Relaxed surfaces of Pd3Au7 (C2/m)

Miller indices refer to the conventional cell with roughly a = 14.7 Å, b = 4.1 Å, c = 5.8 Å, beta = 102.2°. A slab's termination, or an adsorbate's site, needn't be the most stable one. Unless it was free, the lattice is the bulk crystal's, which may come from another functional.

A (11-2) slab with Au20 beyond the crystal's formula (41 Au and 9 Pd atoms), relaxed in r2SCAN:
50
Lattice="7.5746 0 0 3.3991 9.3972 0 0 0 23.7102" pbc="T T F"
Au 1.602 0.377 7.101
Au 6.488 1.324 7.093
Au 3.802 2.245 7.142
Au 8.684 3.198 7.09
Au 5.982 4.133 7.096
Au 3.294 5.086 7.107
Au 8.191 6.018 7.093
Au 5.496 6.944 7.079
Au 10.376 7.897 7.094
Au 7.676 8.836 7.111
Pd 3.208 0.701 9.506
Au 8.096 1.645 9.518
Pd 5.414 2.595 9.492
Au 2.753 3.519 9.521
Au 7.602 4.485 9.511
Au 4.907 5.386 9.54
Pd 9.803 6.352 9.495
Au 7.112 7.288 9.517
Au 4.41 8.233 9.523
Au 9.297 9.187 9.505
Au 4.81 1.072 11.822
Au 6.981 2.956 11.846
Au 8.715 7.643 11.849
Pd 7.5 0.12 11.855
Au 2.11 1.996 11.861
Pd 4.315 3.869 11.858
Au 9.2 4.819 11.855
Pd 6.51 5.769 11.852
Au 3.845 6.682 11.864
Au 6.015 8.566 11.888
Au 1.528 0.451 14.205
Au 6.415 1.405 14.187
Au 3.713 2.35 14.193
Pd 8.597 3.286 14.215
Au 5.918 4.253 14.17
Au 3.223 5.153 14.199
Au 8.073 6.119 14.189
Pd 5.412 7.043 14.219
Au 10.304 7.993 14.192
Pd 7.618 8.937 14.204
Au 3.149 0.802 16.6
Au 8.024 1.741 16.617
Au 5.33 2.694 16.631
Au 2.634 3.62 16.617
Au 7.532 4.553 16.603
Au 4.843 5.505 16.614
Au 9.716 6.44 16.621
Au 7.023 7.393 16.568
Au 4.337 8.314 16.617
Au 9.223 9.261 16.609

A (11-2) slab with Au18Pd2 beyond the crystal's formula (39 Au and 11 Pd atoms), relaxed in r2SCAN:
50
Lattice="7.5746 0 0 3.3991 9.3972 0 0 0 23.7102" pbc="T T F"
Au 1.62 0.389 7.112
Au 6.514 1.337 7.099
Au 3.808 2.248 7.147
Au 6.006 4.125 7.105
Au 3.3 5.079 7.123
Au 8.207 6.01 7.109
Au 5.509 6.941 7.087
Au 10.392 7.899 7.101
Au 7.693 8.838 7.111
Pd 8.703 3.2 7.208
Pd 3.214 0.698 9.505
Au 8.104 1.649 9.508
Pd 5.422 2.595 9.489
Au 2.756 3.516 9.517
Au 7.612 4.48 9.501
Au 4.915 5.384 9.545
Pd 9.815 6.352 9.502
Au 7.124 7.285 9.521
Au 4.421 8.233 9.528
Au 9.306 9.187 9.507
Au 4.808 1.073 11.82
Au 6.979 2.955 11.841
Pd 7.5 0.12 11.855
Au 2.107 1.994 11.858
Pd 4.311 3.871 11.858
Au 9.2 4.819 11.855
Pd 6.514 5.767 11.853
Au 3.846 6.683 11.87
Au 8.718 7.644 11.852
Au 6.017 8.565 11.89
Au 1.52 0.451 14.203
Au 6.405 1.406 14.182
Au 3.702 2.353 14.189
Pd 8.585 3.286 14.208
Au 5.911 4.254 14.165
Au 3.213 5.158 14.209
Au 8.07 6.122 14.193
Pd 5.403 7.043 14.221
Au 10.296 7.989 14.202
Pd 7.611 8.94 14.205
Pd 9.697 6.438 16.502
Au 3.132 0.8 16.599
Au 8.008 1.739 16.609
Au 5.317 2.698 16.623
Au 2.619 3.628 16.601
Au 7.526 4.559 16.587
Au 4.819 5.513 16.605
Au 7.018 7.39 16.564
Au 4.312 8.302 16.612
Au 9.205 9.249 16.598

A (11-2) slab with Au20 beyond the crystal's formula (76 Au and 24 Pd atoms), relaxed in r2SCAN:
100
Lattice="9.993 0 0 4.8401 14.2459 0 0 0 23.7102" pbc="T T F"
Au 8.379 0.035 7.103
Au 0.892 1.448 7.099
Au 5.86 1.449 7.123
Au 3.349 2.873 7.123
Au 8.338 2.894 7.127
Au 3.328 5.733 7.138
Au 8.317 5.715 7.125
Au 5.803 7.132 7.114
Au 3.29 8.563 7.11
Au 8.303 8.564 7.099
Au 5.772 10.008 7.108
Au 10.757 9.992 7.103
Au 8.246 11.423 7.145
Au 13.238 11.419 7.085
Au 5.754 12.851 7.112
Au 10.735 12.861 7.12
Pd 3.391 0.021 7.206
Pd 5.819 4.288 7.236
Au 10.825 4.302 7.152
Pd 10.802 7.147 7.206
Au 1.731 0.059 9.508
Pd 6.735 0.052 9.501
Au 4.224 1.484 9.507
Au 9.23 1.494 9.51
Pd 1.706 2.903 9.495
Au 6.696 2.9 9.522
Au 4.157 4.332 9.543
Pd 9.165 4.336 9.509
Au 11.657 5.725 9.519
Au 6.665 5.761 9.526
Pd 4.157 7.175 9.505
Au 9.145 7.182 9.507
Au 6.65 8.615 9.506
Au 11.64 8.609 9.499
Au 4.12 10.022 9.518
Pd 9.121 10.026 9.486
Pd 6.587 11.457 9.503
Au 11.574 11.453 9.541
Au 9.081 12.846 9.516
Au 14.084 12.886 9.525
Au 7.576 1.529 11.85
Au 2.577 1.563 11.844
Au 10.063 2.967 11.823
Au 9.992 8.689 11.838
Au 7.486 10.087 11.817
Pd 0.088 0.111 11.855
Au 5.085 0.111 11.855
Pd 5.061 2.959 11.858
Pd 2.533 4.386 11.859
Au 7.523 4.381 11.893
Au 5.017 5.778 11.872
Au 10.01 5.819 11.859
Au 2.508 7.234 11.855
Pd 7.505 7.234 11.855
Au 4.999 8.648 11.851
Pd 12.477 10.082 11.851
Au 4.946 11.5 11.887
Pd 9.948 11.508 11.852
Au 7.433 12.939 11.86
Au 12.432 12.904 11.866
Pd 3.434 0.169 14.209
Au 8.438 0.163 14.202
Au 0.926 1.581 14.185
Au 5.928 1.621 14.195
Au 3.436 3.015 14.17
Pd 8.423 3.011 14.208
Pd 5.888 4.441 14.224
Au 10.889 4.446 14.192
Au 3.37 5.859 14.211
Au 8.359 5.852 14.204
Au 5.864 7.285 14.203
Pd 10.853 7.292 14.205
Au 3.352 8.742 14.191
Au 8.344 8.707 14.184
Pd 5.844 10.132 14.201
Au 10.852 10.136 14.167
Au 8.313 11.568 14.188
Pd 13.303 11.564 14.215
Au 5.779 12.973 14.2
Au 10.786 12.983 14.203
Pd 6.778 0.201 16.504
Pd 4.207 7.321 16.504
Pd 9.191 10.179 16.474
Au 1.791 0.186 16.607
Au 4.274 1.606 16.59
Au 9.255 1.617 16.598
Au 1.772 3.049 16.625
Au 6.763 3.044 16.565
Au 4.253 4.476 16.608
Au 9.237 4.459 16.602
Au 6.706 5.903 16.611
Au 11.719 5.904 16.6
Au 9.207 7.336 16.596
Au 11.681 8.734 16.573
Au 6.692 8.752 16.585
Au 4.185 10.165 16.558
Au 6.671 11.573 16.583
Au 11.661 11.595 16.588
Au 9.149 13.018 16.587
Au 14.117 13.02 16.611

A (11-2) slab with Au9Pd beyond the crystal's formula (37 Au and 13 Pd atoms), relaxed in r2SCAN:
50
Lattice="7.5746 0 0 3.3991 9.3972 0 0 0 23.7102" pbc="T T F"
Au 1.63 0.363 7.127
Au 6.522 1.32 7.101
Au 6.017 4.12 7.119
Au 3.319 5.074 7.135
Au 8.211 6.001 7.124
Au 10.414 7.875 7.115
Au 7.694 8.819 7.124
Au 3.814 2.24 7.153
Pd 8.708 3.189 7.206
Pd 5.525 6.925 7.234
Pd 3.219 0.692 9.508
Au 8.111 1.644 9.509
Pd 5.428 2.589 9.493
Au 2.759 3.508 9.52
Au 7.618 4.474 9.505
Au 4.919 5.381 9.54
Pd 9.819 6.349 9.504
Au 7.128 7.281 9.52
Au 4.427 8.225 9.525
Au 9.312 9.185 9.51
Au 4.811 1.076 11.819
Au 6.981 2.955 11.842
Au 8.713 7.643 11.849
Pd 7.5 0.12 11.855
Au 2.112 1.995 11.862
Pd 4.313 3.875 11.853
Au 9.2 4.819 11.855
Pd 6.513 5.763 11.857
Au 3.845 6.683 11.868
Au 6.015 8.563 11.891
Au 1.513 0.453 14.2
Au 6.399 1.413 14.186
Au 3.697 2.357 14.19
Pd 8.581 3.289 14.206
Au 5.907 4.257 14.17
Au 3.208 5.164 14.206
Au 8.066 6.13 14.191
Pd 5.397 7.049 14.218
Au 10.289 7.994 14.201
Pd 7.606 8.946 14.203
Pd 5.3 2.713 16.476
Pd 9.692 6.449 16.504
Au 3.131 0.819 16.586
Au 7.986 1.763 16.595
Au 2.614 3.637 16.586
Au 7.506 4.564 16.575
Au 4.808 5.518 16.591
Au 7.011 7.399 16.558
Au 4.304 8.318 16.61
Au 9.196 9.275 16.583

A (11-2) slab (35 Au and 15 Pd atoms), relaxed in r2SCAN:
50
Lattice="7.5746 0 0 3.3991 9.3972 0 0 0 23.7102" pbc="T T F"
Au 1.653 0.335 7.146
Au 6.515 1.304 7.11
Au 6.017 4.108 7.124
Au 3.317 5.064 7.139
Au 8.207 6.008 7.138
Au 10.402 7.87 7.127
Au 3.817 2.204 7.17
Pd 8.71 3.169 7.212
Pd 5.519 6.912 7.231
Pd 7.715 8.815 7.203
Pd 3.209 0.697 9.525
Au 8.102 1.643 9.513
Pd 5.422 2.59 9.496
Au 2.755 3.508 9.522
Au 7.614 4.474 9.504
Au 4.916 5.383 9.541
Pd 9.811 6.346 9.502
Au 7.121 7.297 9.503
Au 4.416 8.223 9.525
Au 9.291 9.184 9.499
Au 4.815 1.077 11.822
Au 6.983 2.957 11.844
Au 8.714 7.643 11.842
Pd 7.5 0.12 11.855
Au 2.111 1.995 11.868
Pd 4.313 3.872 11.858
Au 9.2 4.819 11.855
Pd 6.512 5.766 11.852
Au 3.843 6.681 11.867
Au 6.011 8.561 11.889
Au 1.534 0.454 14.211
Au 6.409 1.415 14.185
Au 3.704 2.341 14.207
Pd 8.589 3.292 14.208
Au 5.909 4.255 14.169
Au 3.212 5.164 14.206
Au 8.07 6.13 14.188
Pd 5.403 7.048 14.214
Au 10.298 7.995 14.197
Pd 7.617 8.942 14.185
Pd 3.111 0.823 16.507
Pd 5.306 2.726 16.479
Pd 9.69 6.469 16.498
Au 7.008 7.434 16.541
Au 7.998 1.768 16.583
Au 2.619 3.63 16.572
Au 7.509 4.574 16.571
Au 4.808 5.53 16.586
Au 4.31 8.334 16.6
Au 9.172 9.303 16.564

A (11-2) slab with Au7Pd beyond the crystal's formula (70 Au and 28 Pd atoms), relaxed in r2SCAN:
98
Lattice="9.993 0 0 4.8401 14.2459 0 0 0 23.7102" pbc="T T F"
Au 8.37 0.015 7.135
Au 0.85 1.456 7.143
Au 3.324 5.744 7.141
Au 8.301 5.681 7.146
Au 5.793 7.132 7.126
Au 8.287 8.535 7.11
Au 3.287 8.567 7.138
Au 10.743 9.983 7.131
Au 5.901 1.455 7.174
Au 3.332 2.89 7.16
Pd 8.346 2.883 7.213
Pd 5.808 4.278 7.241
Au 10.795 4.292 7.169
Pd 10.788 7.133 7.212
Pd 5.756 9.972 7.206
Au 8.202 11.37 7.212
Pd 13.212 11.383 7.24
Au 5.688 12.778 7.181
Au 10.76 12.84 7.181
Au 1.753 0.055 9.438
Au 4.212 1.46 9.449
Pd 6.712 0.054 9.517
Au 9.214 1.501 9.519
Pd 1.708 2.889 9.488
Au 6.712 2.907 9.525
Pd 9.173 4.34 9.532
Au 11.661 5.721 9.522
Au 6.666 5.767 9.529
Pd 4.159 7.179 9.504
Au 9.149 7.183 9.518
Au 6.649 8.633 9.501
Au 11.642 8.607 9.507
Au 4.132 10.032 9.51
Pd 9.123 10.029 9.508
Pd 6.585 11.472 9.522
Au 9.06 12.869 9.464
Au 14.065 12.896 9.55
Au 4.165 4.323 9.55
Au 11.569 11.452 9.566
Au 2.588 1.552 11.811
Au 10.07 2.96 11.82
Au 4.996 8.65 11.842
Au 9.997 8.689 11.845
Au 7.487 10.088 11.821
Au 7.436 12.948 11.834
Pd 0.088 0.111 11.855
Au 5.085 0.111 11.855
Au 7.573 1.519 11.876
Pd 5.067 2.949 11.855
Pd 2.531 4.379 11.852
Au 7.522 4.379 11.889
Au 5.013 5.778 11.865
Au 10.013 5.817 11.869
Au 2.508 7.234 11.855
Pd 7.505 7.234 11.855
Pd 12.478 10.088 11.858
Au 4.939 11.507 11.89
Pd 9.942 11.519 11.855
Au 12.422 12.916 11.899
Au 3.44 3.015 14.144
Pd 3.457 0.168 14.193
Au 0.944 1.571 14.161
Au 5.949 1.599 14.246
Pd 8.424 2.996 14.188
Pd 5.887 4.439 14.202
Au 10.877 4.435 14.2
Au 8.36 5.834 14.21
Au 3.367 5.861 14.203
Au 5.86 7.284 14.192
Pd 10.85 7.288 14.206
Au 3.348 8.747 14.188
Au 8.343 8.7 14.182
Pd 5.837 10.128 14.178
Au 10.844 10.145 14.16
Au 8.298 11.561 14.185
Pd 13.301 11.578 14.222
Au 5.795 12.967 14.191
Au 8.416 0.166 14.272
Au 10.797 13.008 14.261
Au 4.249 1.627 16.529
Au 9.321 1.689 16.529
Pd 1.798 3.084 16.47
Au 6.807 3.097 16.499
Pd 9.253 4.495 16.504
Pd 4.221 7.334 16.498
Au 4.215 10.175 16.542
Pd 9.201 10.19 16.469
Pd 6.663 11.585 16.498
Au 11.678 11.577 16.55
Au 9.108 13.012 16.537
Au 1.799 0.206 16.575
Au 4.266 4.484 16.579
Au 6.722 5.932 16.6
Au 11.723 5.9 16.572
Au 9.216 7.335 16.584
Au 11.685 8.723 16.569
Au 6.708 8.786 16.564
Au 14.159 13.011 16.567

A (11-2) slab (28 Au and 12 Pd atoms), relaxed in r2SCAN:
40
Lattice="7.5746 0 0 3.3991 9.3972 0 0 0 21.3657" pbc="T T F"
Au 1.642 0.332 7.138
Au 6.504 1.301 7.113
Au 6.006 4.103 7.125
Au 3.303 5.061 7.142
Au 8.196 6.004 7.13
Au 10.392 7.867 7.125
Au 3.805 2.204 7.159
Pd 8.698 3.166 7.212
Pd 5.506 6.908 7.24
Pd 7.707 8.814 7.205
Pd 3.199 0.699 9.511
Au 8.092 1.64 9.515
Pd 5.41 2.588 9.497
Au 2.75 3.507 9.52
Au 7.605 4.475 9.503
Au 4.909 5.378 9.547
Pd 9.8 6.345 9.502
Au 7.116 7.292 9.499
Au 4.405 8.227 9.523
Au 9.286 9.183 9.501
Au 4.808 1.088 11.818
Au 6.967 2.958 11.845
Au 8.711 7.636 11.843
Pd 7.492 0.12 11.863
Au 2.112 1.991 11.863
Pd 4.307 3.877 11.869
Au 9.2 4.826 11.851
Pd 6.518 5.766 11.855
Au 3.83 6.68 11.865
Au 6 8.571 11.867
Pd 7.61 8.955 14.125
Au 1.521 0.461 14.236
Au 6.414 1.405 14.224
Au 3.711 2.362 14.24
Pd 8.593 3.3 14.153
Au 5.912 4.262 14.207
Au 8.075 6.133 14.228
Pd 5.41 7.049 14.161
Au 10.299 7.995 14.241
Au 3.214 5.164 14.252

A (11-2) slab with O added as an adsorbate (28 Au, 1 O and 12 Pd atoms), relaxed in r2SCAN with the first 20 atoms held:
41
Lattice="7.5746 0 0 3.3991 9.3972 0 0 0 21.3657" pbc="T T F"
Au 1.642 0.332 5.888
Au 6.504 1.301 5.863
Au 3.805 2.204 5.909
Au 6.006 4.103 5.875
Au 3.303 5.061 5.892
Au 8.196 6.004 5.88
Au 10.392 7.867 5.875
Pd 8.698 3.166 5.962
Pd 5.506 6.908 5.99
Pd 7.707 8.814 5.955
Pd 5.41 2.588 8.247
Au 7.116 7.292 8.249
Pd 3.199 0.699 8.261
Au 8.092 1.64 8.265
Au 2.75 3.507 8.27
Au 7.605 4.475 8.253
Au 4.909 5.378 8.297
Pd 9.8 6.345 8.252
Au 4.405 8.227 8.273
Au 9.286 9.183 8.251
Pd 7.498 0.099 10.597
Au 4.819 1.059 10.585
Au 2.135 1.968 10.593
Au 6.989 2.932 10.584
Pd 4.325 3.851 10.595
Au 9.208 4.813 10.615
Pd 6.526 5.748 10.605
Au 3.847 6.66 10.629
Au 8.71 7.613 10.598
Au 6.015 8.548 10.611
Pd 8.644 3.21 12.886
Au 5.937 4.182 12.929
Au 10.332 7.964 12.937
Pd 7.638 8.959 12.924
Au 1.534 0.447 12.963
Au 6.451 1.366 12.972
Au 3.755 2.33 12.975
Au 3.279 5.097 12.983
Au 8.196 5.937 13.025
Pd 5.417 7.008 12.951
O 7.06 7.403 14.056

A (11-2) slab with O added as an adsorbate (28 Au, 1 O and 12 Pd atoms), relaxed in r2SCAN with the first 20 atoms held:
41
Lattice="7.5746 0 0 3.3991 9.3972 0 0 0 21.3657" pbc="T T F"
Au 1.642 0.332 5.888
Au 6.504 1.301 5.863
Au 3.805 2.204 5.909
Au 6.006 4.103 5.875
Au 3.303 5.061 5.892
Au 8.196 6.004 5.88
Au 10.392 7.867 5.875
Pd 8.698 3.166 5.962
Pd 5.506 6.908 5.99
Pd 7.707 8.814 5.955
Pd 5.41 2.588 8.247
Au 7.116 7.292 8.249
Pd 3.199 0.699 8.261
Au 8.092 1.64 8.265
Au 2.75 3.507 8.27
Au 7.605 4.475 8.253
Au 4.909 5.378 8.297
Pd 9.8 6.345 8.252
Au 4.405 8.227 8.273
Au 9.286 9.183 8.251
Pd 7.503 0.12 10.622
Au 4.802 1.061 10.569
Au 2.104 1.964 10.625
Au 6.96 2.955 10.575
Pd 4.301 3.862 10.6
Au 9.201 4.823 10.575
Pd 6.511 5.774 10.613
Au 3.849 6.673 10.621
Au 8.712 7.642 10.598
Au 5.997 8.562 10.643
Au 6.396 1.414 12.941
Pd 8.558 3.31 12.869
Au 5.889 4.234 12.937
Au 3.717 2.378 12.969
Au 3.211 5.148 12.977
Au 8.106 6.071 12.961
Pd 5.427 6.981 13.029
Au 10.319 7.98 12.958
Pd 7.657 8.935 12.957
Au 1.442 0.599 13.139
O 6.05 8.53 14.106

A (11-2) slab with O2H added as an adsorbate (28 Au, 1 H, 2 O and 12 Pd atoms), relaxed in r2SCAN with the first 20 atoms held:
43
Lattice="7.5746 0 0 3.3991 9.3972 0 0 0 21.3657" pbc="T T F"
Au 1.642 0.332 5.888
Au 6.504 1.301 5.863
Au 3.805 2.204 5.909
Au 6.006 4.103 5.875
Au 3.303 5.061 5.892
Au 8.196 6.004 5.88
Au 10.392 7.867 5.875
Pd 8.698 3.166 5.962
Pd 5.506 6.908 5.99
Pd 7.707 8.814 5.955
Pd 5.41 2.588 8.247
Au 7.116 7.292 8.249
Pd 3.199 0.699 8.261
Au 8.092 1.64 8.265
Au 2.75 3.507 8.27
Au 7.605 4.475 8.253
Au 4.909 5.378 8.297
Pd 9.8 6.345 8.252
Au 4.405 8.227 8.273
Au 9.286 9.183 8.251
Pd 7.48 0.106 10.599
Au 4.792 1.057 10.588
Au 2.118 1.99 10.596
Au 6.964 2.943 10.588
Pd 4.313 3.866 10.611
Au 9.21 4.828 10.581
Pd 6.516 5.763 10.612
Au 3.867 6.678 10.649
Au 8.708 7.633 10.601
Au 5.996 8.56 10.606
Au 1.468 0.503 12.943
Pd 8.591 3.289 12.889
Au 5.904 4.242 12.944
Pd 7.573 8.943 12.93
Au 6.385 1.4 12.978
Au 3.701 2.367 12.999
Au 3.221 5.153 13.005
Au 8.119 6.073 12.95
Pd 5.447 7.075 13.003
Au 10.297 7.991 12.986
O 5.969 7.336 14.935
O 6.949 8.385 15.056
H 6.401 9.136 15.339

A (11-2) slab with O2H added as an adsorbate (28 Au, 1 H, 2 O and 12 Pd atoms), relaxed in r2SCAN with the first 20 atoms held:
43
Lattice="7.5746 0 0 3.3991 9.3972 0 0 0 21.3657" pbc="T T F"
Au 1.642 0.332 5.888
Au 6.504 1.301 5.863
Au 3.805 2.204 5.909
Au 6.006 4.103 5.875
Au 3.303 5.061 5.892
Au 8.196 6.004 5.88
Au 10.392 7.867 5.875
Pd 8.698 3.166 5.962
Pd 5.506 6.908 5.99
Pd 7.707 8.814 5.955
Pd 5.41 2.588 8.247
Au 7.116 7.292 8.249
Pd 3.199 0.699 8.261
Au 8.092 1.64 8.265
Au 2.75 3.507 8.27
Au 7.605 4.475 8.253
Au 4.909 5.378 8.297
Pd 9.8 6.345 8.252
Au 4.405 8.227 8.273
Au 9.286 9.183 8.251
Pd 7.48 0.111 10.604
Au 4.788 1.047 10.593
Au 2.112 1.986 10.602
Au 6.959 2.945 10.589
Pd 4.312 3.865 10.612
Au 9.211 4.825 10.578
Pd 6.514 5.761 10.604
Au 3.852 6.682 10.638
Au 8.702 7.638 10.603
Au 6.002 8.566 10.611
Pd 8.584 3.296 12.887
Au 8.107 6.072 12.943
Au 1.458 0.496 12.953
Au 6.379 1.402 12.975
Au 3.702 2.371 12.983
Au 5.905 4.252 12.957
Au 3.219 5.156 13.005
Pd 5.41 7.063 12.955
Au 10.274 7.993 12.991
Pd 7.537 8.924 12.992
O 7.117 8.644 14.938
O 6.102 7.633 15.092
H 6.631 6.865 15.366

A (510) slab (28 Au and 12 Pd atoms), relaxed in r2SCAN:
40
Lattice="5.7184 0 0 -1.5663 12.4765 0 0 0 21.3435" pbc="T T F"
Au 4.193 0.759 7.131
Au 2.754 3.25 7.117
Au -0.12 3.256 7.129
Au 1.308 5.753 7.131
Au 2.711 8.238 7.144
Au 4.136 10.747 7.131
Pd 1.332 0.756 7.209
Pd 4.17 5.751 7.223
Au -0.129 8.272 7.162
Pd 1.261 10.751 7.217
Au 1.298 2.394 9.498
Pd 4.155 2.387 9.487
Au -0.131 4.898 9.53
Au 2.716 4.88 9.51
Pd 1.255 7.38 9.491
Au 4.14 7.382 9.511
Pd -0.24 9.873 9.507
Au 2.613 9.878 9.506
Au 1.177 12.357 9.499
Au 4.024 12.367 9.509
Au -0.157 1.522 11.844
Au 2.714 1.512 11.834
Pd 1.26 4.006 11.837
Au 4.125 4.001 11.838
Au 2.597 6.497 11.832
Au 1.15 8.98 11.814
Au 4.022 8.999 11.834
Au -0.278 11.484 11.846
Pd -0.236 6.499 11.853
Pd 2.583 11.492 11.856
Pd 1.254 0.647 14.134
Pd -0.241 3.128 14.127
Pd 2.568 8.128 14.12
Au 4.112 0.643 14.212
Au 2.602 3.132 14.212
Au 1.149 5.607 14.182
Au 4.027 5.641 14.2
Au -0.289 8.125 14.212
Au 1.139 10.623 14.215
Au 3.984 10.629 14.227

A (510) slab with O added as an adsorbate (56 Au, 1 O and 24 Pd atoms), relaxed in r2SCAN with the first 40 atoms held:
81
Lattice="11.4368 0 0 -1.5663 12.4765 0 0 0 21.3435" pbc="T T F"
Au 4.193 0.759 5.881
Au 9.911 0.759 5.881
Au 2.754 3.25 5.867
Au 8.472 3.25 5.867
Au -0.12 3.256 5.879
Au 5.599 3.256 5.879
Au 1.308 5.753 5.881
Au 7.026 5.753 5.881
Au 2.711 8.238 5.894
Au 8.429 8.238 5.894
Au -0.129 8.272 5.912
Au 5.589 8.272 5.912
Au 4.136 10.747 5.881
Au 9.854 10.747 5.881
Pd 1.332 0.756 5.959
Pd 7.05 0.756 5.959
Pd 4.17 5.751 5.973
Pd 9.888 5.751 5.973
Pd 1.261 10.751 5.967
Pd 6.979 10.751 5.967
Au 1.298 2.394 8.248
Pd 4.155 2.387 8.237
Au 7.016 2.394 8.248
Pd 9.873 2.387 8.237
Pd 1.255 7.38 8.241
Pd 6.973 7.38 8.241
Au 1.177 12.357 8.249
Au 6.895 12.357 8.249
Au -0.131 4.898 8.28
Au 2.716 4.88 8.26
Au 5.588 4.898 8.28
Au 8.434 4.88 8.26
Au 4.14 7.382 8.261
Au 9.859 7.382 8.261
Pd -0.24 9.873 8.257
Au 2.613 9.878 8.256
Pd 5.478 9.873 8.257
Au 8.331 9.878 8.256
Au 4.024 12.367 8.259
Au 9.743 12.367 8.259
Au -0.157 1.525 10.584
Au 2.71 1.522 10.598
Au 5.564 1.535 10.588
Au 8.434 1.524 10.574
Pd 1.259 4.007 10.592
Au 4.117 4.004 10.604
Pd 6.987 4.022 10.577
Au 9.851 4.011 10.599
Pd -0.232 6.505 10.591
Au 2.612 6.501 10.577
Pd 5.493 6.512 10.596
Au 8.321 6.511 10.575
Au 1.156 8.979 10.56
Au 4.025 9.009 10.58
Au 6.872 8.992 10.564
Au 9.748 9.003 10.576
Au -0.271 11.496 10.611
Pd 2.583 11.498 10.6
Au 5.442 11.493 10.592
Pd 8.308 11.491 10.598
Pd 1.262 0.625 12.923
Au 4.157 0.632 12.939
Au 9.811 0.635 12.933
Pd 6.988 0.659 12.877
Pd -0.253 3.166 12.892
Pd 5.55 3.162 12.863
Au 8.331 3.161 12.944
Au 6.898 5.638 12.93
Au 1.164 5.665 12.9
Au 4.08 5.697 12.946
Au 9.755 5.674 12.937
Pd 8.293 8.149 12.867
Pd 2.584 8.152 12.866
Au 1.153 10.621 12.95
Au 2.794 3.223 13.037
Au -0.282 8.143 12.957
Au 5.443 8.152 12.96
Au 4 10.636 12.974
Au 6.863 10.633 12.964
Au 9.706 10.616 12.96
O 1.148 2.318 14.025

A (510) slab with O added as an adsorbate (56 Au, 1 O and 24 Pd atoms), relaxed in r2SCAN with the first 40 atoms held:
81
Lattice="11.4368 0 0 -1.5663 12.4765 0 0 0 21.3435" pbc="T T F"
Au 4.193 0.759 5.881
Au 9.911 0.759 5.881
Au 2.754 3.25 5.867
Au 8.472 3.25 5.867
Au -0.12 3.256 5.879
Au 5.599 3.256 5.879
Au 1.308 5.753 5.881
Au 7.026 5.753 5.881
Au 2.711 8.238 5.894
Au 8.429 8.238 5.894
Au -0.129 8.272 5.912
Au 5.589 8.272 5.912
Au 4.136 10.747 5.881
Au 9.854 10.747 5.881
Pd 1.332 0.756 5.959
Pd 7.05 0.756 5.959
Pd 4.17 5.751 5.973
Pd 9.888 5.751 5.973
Pd 1.261 10.751 5.967
Pd 6.979 10.751 5.967
Au 1.298 2.394 8.248
Pd 4.155 2.387 8.237
Au 7.016 2.394 8.248
Pd 9.873 2.387 8.237
Pd 1.255 7.38 8.241
Pd 6.973 7.38 8.241
Au 1.177 12.357 8.249
Au 6.895 12.357 8.249
Au -0.131 4.898 8.28
Au 2.716 4.88 8.26
Au 5.588 4.898 8.28
Au 8.434 4.88 8.26
Au 4.14 7.382 8.261
Au 9.859 7.382 8.261
Pd -0.24 9.873 8.257
Au 2.613 9.878 8.256
Pd 5.478 9.873 8.257
Au 8.331 9.878 8.256
Au 4.024 12.367 8.259
Au 9.743 12.367 8.259
Au -0.162 1.523 10.608
Au 2.702 1.506 10.591
Au 5.563 1.53 10.582
Au 8.452 1.506 10.605
Pd 1.251 4.001 10.602
Au 4.126 4.004 10.575
Pd 6.984 4.006 10.575
Au 9.855 4.003 10.594
Pd -0.236 6.5 10.594
Au 2.6 6.499 10.578
Pd 5.483 6.502 10.599
Au 8.312 6.499 10.574
Au 1.149 8.979 10.558
Au 4.021 8.999 10.58
Au 6.87 8.983 10.56
Au 9.738 9.005 10.577
Au -0.278 11.496 10.601
Pd 2.579 11.495 10.6
Au 5.436 11.483 10.582
Pd 8.298 11.511 10.633
Au 4.131 0.634 12.94
Pd 6.945 0.622 12.862
Pd 5.474 3.128 12.867
Au 2.645 3.168 12.944
Au 8.283 3.157 12.948
Au 1.152 5.648 12.918
Au 6.859 5.614 12.925
Au 4.03 5.655 12.945
Au 9.746 5.657 12.924
Pd 2.568 8.134 12.869
Pd 8.278 8.122 12.862
Au 1.143 10.621 12.944
Pd 1.294 0.626 12.958
Pd -0.244 3.172 12.953
Au -0.287 8.13 12.953
Au 5.428 8.119 12.957
Au 3.976 10.615 12.977
Au 6.827 10.597 12.956
Au 9.695 10.592 12.972
Au 9.687 0.576 13.127
O -0.09 1.527 14.086
